Relaxed surfaces of MnSbRh2 (I4/mmm)

Miller indices refer to the conventional cell with roughly a = 4.1 Å, c = 7.0 Å. A slab's termination, or an adsorbate's site, needn't be the most stable one. Unless it was free, the lattice is the bulk crystal's, which may come from another functional.

A (112) slab (4 Mn, 8 Rh and 4 Sb atoms, net moment 17.9 μB), relaxed in RPBE:
16
Lattice="4.67 0 0 0 5.9365 0 0 0 21.2146" pbc="T T F"
Sb 2.154 0 7.017
Mn 2.175 2.968 7.106
Rh 4.488 1.451 7.379
Rh 4.488 4.485 7.379
Rh 2.274 1.469 9.38
Rh 2.274 4.467 9.38
Mn 0.012 0 9.546
Sb 4.664 2.968 9.526
Sb 2.79 0 11.688
Mn 2.772 2.968 11.669
Rh 0.51 1.499 11.835
Rh 0.51 4.438 11.835
Rh 2.965 1.517 13.836
Rh 2.965 4.42 13.836
Mn 0.609 0 14.109
Sb 0.63 2.968 14.197

A (112) slab with O added as an adsorbate (8 Mn, 1 O, 16 Rh and 8 Sb atoms, net moment 35.9 μB), relaxed in RPBE with the first 16 atoms held:
33
Lattice="4.67 5.9365 0 -4.67 5.9365 0 0 0 21.2146" pbc="T T F"
Sb -2.516 5.937 5.767
Sb 2.154 5.937 5.767
Mn 2.175 2.968 5.856
Mn 2.175 8.905 5.856
Rh -0.181 1.451 6.129
Rh -0.181 4.485 6.129
Rh -0.181 7.388 6.129
Rh -0.181 10.422 6.129
Rh -2.396 4.467 8.13
Rh 2.274 4.467 8.13
Rh -2.396 7.406 8.13
Rh 2.274 7.406 8.13
Sb -0.006 2.968 8.276
Mn -4.658 5.937 8.296
Mn 0.012 5.937 8.296
Sb -0.006 8.905 8.276
Mn -1.899 2.946 10.448
Sb 2.786 5.937 10.392
Mn -1.899 8.927 10.448
Sb -1.878 5.937 10.464
Rh 0.497 1.506 10.576
Rh 0.504 4.441 10.601
Rh 0.504 7.432 10.601
Rh 0.497 10.367 10.576
Rh -1.733 4.376 12.603
Rh 3.014 4.549 12.646
Rh 3.014 7.324 12.646
Rh -1.733 7.497 12.603
Sb 0.584 2.924 12.941
Mn -3.964 5.937 12.875
Sb 0.584 8.949 12.941
Mn 0.484 5.937 12.952
O 2.072 5.937 13.937

A (112) slab with CO added as an adsorbate (1 C, 8 Mn, 1 O, 16 Rh and 8 Sb atoms, net moment 36 μB), relaxed in RPBE with the first 16 atoms held:
34
Lattice="4.67 5.9365 0 -4.67 5.9365 0 0 0 21.2146" pbc="T T F"
Sb -2.516 5.937 5.767
Sb 2.154 5.937 5.767
Mn 2.175 2.968 5.856
Mn 2.175 8.905 5.856
Rh -0.181 1.451 6.129
Rh -0.181 4.485 6.129
Rh -0.181 7.388 6.129
Rh -0.181 10.422 6.129
Rh -2.396 4.467 8.13
Rh 2.274 4.467 8.13
Rh -2.396 7.406 8.13
Rh 2.274 7.406 8.13
Sb -0.006 2.968 8.276
Mn -4.658 5.937 8.296
Mn 0.012 5.937 8.296
Sb -0.006 8.905 8.276
Mn -1.887 2.979 10.417
Sb -1.859 5.937 10.449
Sb 2.802 5.937 10.443
Mn -1.887 8.895 10.417
Rh 0.536 1.501 10.592
Rh 0.504 4.436 10.603
Rh 0.504 7.437 10.603
Rh 0.536 10.372 10.592
Rh 2.951 4.376 12.578
Rh 2.951 7.497 12.578
Rh -1.714 4.521 12.748
Rh -1.714 7.352 12.748
Mn -4.152 5.937 12.869
Mn 0.692 5.937 12.884
Sb 0.614 2.969 12.956
Sb 0.614 8.904 12.956
C -1.767 5.937 14.223
O -1.763 5.937 15.411

A (112) slab (8 Mn, 16 Rh and 8 Sb atoms, net moment 35.9 μB), relaxed in RPBE with the first 16 atoms held:
32
Lattice="4.67 5.9365 0 -4.67 5.9365 0 0 0 21.2146" pbc="T T F"
Sb -2.516 5.937 5.767
Sb 2.154 5.937 5.767
Mn 2.175 2.968 5.856
Mn 2.175 8.905 5.856
Rh -0.181 1.451 6.129
Rh -0.181 4.485 6.129
Rh -0.181 7.388 6.129
Rh -0.181 10.422 6.129
Rh -2.396 4.467 8.13
Rh 2.274 4.467 8.13
Rh -2.396 7.406 8.13
Rh 2.274 7.406 8.13
Sb -0.006 2.968 8.276
Mn -4.658 5.937 8.296
Mn 0.012 5.937 8.296
Sb -0.006 8.905 8.276
Mn -1.9 2.968 10.417
Sb -1.886 5.937 10.435
Sb 2.782 5.937 10.432
Mn -1.9 8.905 10.417
Rh 0.502 1.499 10.582
Rh 0.501 4.438 10.583
Rh 0.501 7.435 10.583
Rh 0.502 10.375 10.582
Rh -1.72 4.422 12.584
Rh 2.95 4.423 12.583
Rh 2.95 7.45 12.583
Rh -1.72 7.451 12.584
Sb 0.617 2.968 12.94
Mn -4.078 5.937 12.856
Mn 0.594 5.937 12.857
Sb 0.617 8.905 12.94
